Relaxed structures: Im-3m V(100) on Fm-3m YSb(100)

9 cells of V(100) on 4 of YSb(100), with [010] along [011]; the film is strained by −2.0% and −2.0% in the plane and +2.1% along its normal. The learned potential PET-MAD placed the film on the substrate, for up to three pairs of terminations. DFT then relaxed up to 6 Å on each side of the interface, with the rest of the substrate held and the rest of the film rigid, and the same atoms of each slab alone.

The interface (Sb16V72Y16), relaxed in r2SCAN+rVV10:
104
Lattice="8.7574 0 0 0 8.7574 0 0 0 35.84" pbc="T T F"
Sb 4.376 0.008 6.812
Sb 8.755 0.008 6.812
Sb 4.376 4.386 6.812
Sb 8.755 4.386 6.812
Y 2.186 2.198 7.061
Y 6.564 2.198 7.061
Y 2.186 6.577 7.061
Y 6.564 6.577 7.061
Y 0.001 0.006 9.97
Y 4.379 0.006 9.97
Y 0.001 4.385 9.97
Y 4.379 4.385 9.97
Sb 2.188 2.196 10.05
Sb 6.567 2.196 10.05
Sb 2.188 6.575 10.05
Sb 6.567 6.575 10.05
Sb 0.001 4.384 12.952
Sb 0.001 0.005 13.096
Sb 4.38 0.005 13.139
Y 2.197 2.188 13.122
Y 6.563 2.188 13.122
Sb 4.38 4.384 13.096
Y 2.197 6.579 13.122
Y 6.564 6.579 13.122
Y 0.004 4.383 15.85
Y 0.003 0.003 16.158
Y 4.382 0.004 16.209
Y 4.383 4.382 16.157
Sb 2.119 2.267 16.332
Sb 6.646 2.267 16.332
Sb 2.119 6.498 16.332
Sb 6.646 6.497 16.333
V 0.005 2.029 18.476
V 2.358 4.382 18.476
V 6.409 4.381 18.477
V 0.005 6.735 18.477
V 0.004 4.381 18.715
V 2.879 1.51 18.815
V 5.89 1.506 18.815
V 2.879 7.255 18.815
V 5.889 7.257 18.816
V 1.383 0.003 19.982
V 7.386 0.002 19.983
V 4.385 3.005 19.982
V 4.384 5.759 19.983
V 4.384 0.003 20.076
V 1.491 2.896 20.241
V 7.277 2.895 20.241
V 1.491 5.867 20.241
V 7.277 5.867 20.242
V 2.952 1.436 21.601
V 5.818 1.436 21.601
V 2.952 7.328 21.601
V 5.818 7.327 21.602
V 0.006 1.446 21.658
V 2.942 4.382 21.659
V 5.827 4.381 21.659
V 0.006 7.318 21.659
V 0.006 4.381 21.764
V 1.449 0.003 23.138
V 7.321 0.003 23.138
V 4.385 2.94 23.138
V 4.385 5.825 23.138
V 4.385 0.003 23.167
V 1.482 2.906 23.196
V 7.287 2.906 23.196
V 1.482 5.858 23.197
V 7.287 5.858 23.197
V 0.006 1.463 24.672
V 2.925 1.463 24.672
V 5.844 1.463 24.672
V 0.006 4.382 24.672
V 2.925 4.382 24.672
V 5.844 4.382 24.672
V 0.006 7.301 24.672
V 2.925 7.301 24.672
V 5.844 7.301 24.672
V 1.464 0.003 26.225
V 4.383 0.003 26.225
V 7.302 0.003 26.225
V 1.464 2.922 26.225
V 4.383 2.922 26.225
V 7.302 2.922 26.225
V 1.464 5.841 26.225
V 4.383 5.841 26.225
V 7.302 5.841 26.225
V 0.004 1.459 27.743
V 2.923 1.459 27.743
V 5.842 1.459 27.743
V 0.004 4.378 27.743
V 2.923 4.378 27.743
V 5.842 4.378 27.743
V 0.004 7.297 27.743
V 2.923 7.297 27.743
V 5.842 7.297 27.743
V 1.46 2.915 29.126
V 4.379 2.915 29.126
V 7.298 2.915 29.126
V 1.46 5.834 29.126
V 4.379 5.834 29.126
V 7.298 5.834 29.126
V 1.46 8.753 29.126
V 4.379 8.753 29.126
V 7.298 8.753 29.126

The strained slab of Im-3m V(100) alone (V72), relaxed in r2SCAN+rVV10:
72
Lattice="8.7574 0 0 0 8.7574 0 0 0 24" pbc="T T F"
V 0.009 1.458 6.832
V 2.928 1.458 6.832
V 5.847 1.458 6.832
V 0.009 4.378 6.832
V 2.928 4.378 6.832
V 5.847 4.378 6.832
V 0.009 7.297 6.832
V 2.928 7.297 6.832
V 5.847 7.297 6.832
V 1.471 0.002 8.194
V 4.39 0.002 8.194
V 7.309 0.002 8.194
V 1.471 2.921 8.194
V 4.39 2.921 8.194
V 7.309 2.921 8.194
V 1.471 5.84 8.194
V 4.39 5.84 8.194
V 7.309 5.84 8.194
V 0.013 1.463 9.691
V 2.932 1.463 9.691
V 5.851 1.463 9.691
V 0.013 4.382 9.691
V 2.932 4.382 9.691
V 5.851 4.382 9.691
V 0.013 7.301 9.691
V 2.932 7.301 9.691
V 5.851 7.301 9.691
V 1.473 0.005 11.257
V 4.392 0.005 11.257
V 7.311 0.005 11.257
V 1.473 2.924 11.257
V 4.392 2.924 11.257
V 7.311 2.924 11.257
V 1.473 5.843 11.257
V 4.392 5.843 11.257
V 7.311 5.843 11.257
V 0.015 1.465 12.738
V 2.934 1.465 12.738
V 5.853 1.465 12.738
V 0.015 4.384 12.738
V 2.934 4.384 12.738
V 5.853 4.384 12.738
V 0.015 7.303 12.738
V 2.934 7.303 12.738
V 5.853 7.303 12.738
V 1.473 0.005 14.291
V 4.392 0.005 14.291
V 7.311 0.005 14.291
V 1.473 2.924 14.291
V 4.392 2.924 14.291
V 7.311 2.924 14.291
V 1.473 5.843 14.291
V 4.392 5.843 14.291
V 7.311 5.843 14.291
V 0.013 1.461 15.809
V 2.932 1.461 15.809
V 5.851 1.461 15.809
V 0.013 4.38 15.809
V 2.932 4.38 15.809
V 5.851 4.38 15.809
V 0.013 7.299 15.809
V 2.932 7.299 15.809
V 5.851 7.299 15.809
V 1.469 2.917 17.192
V 4.388 2.917 17.192
V 7.307 2.917 17.192
V 1.469 5.836 17.192
V 4.388 5.836 17.192
V 7.307 5.836 17.192
V 1.469 8.755 17.192
V 4.388 8.755 17.192
V 7.307 8.755 17.192
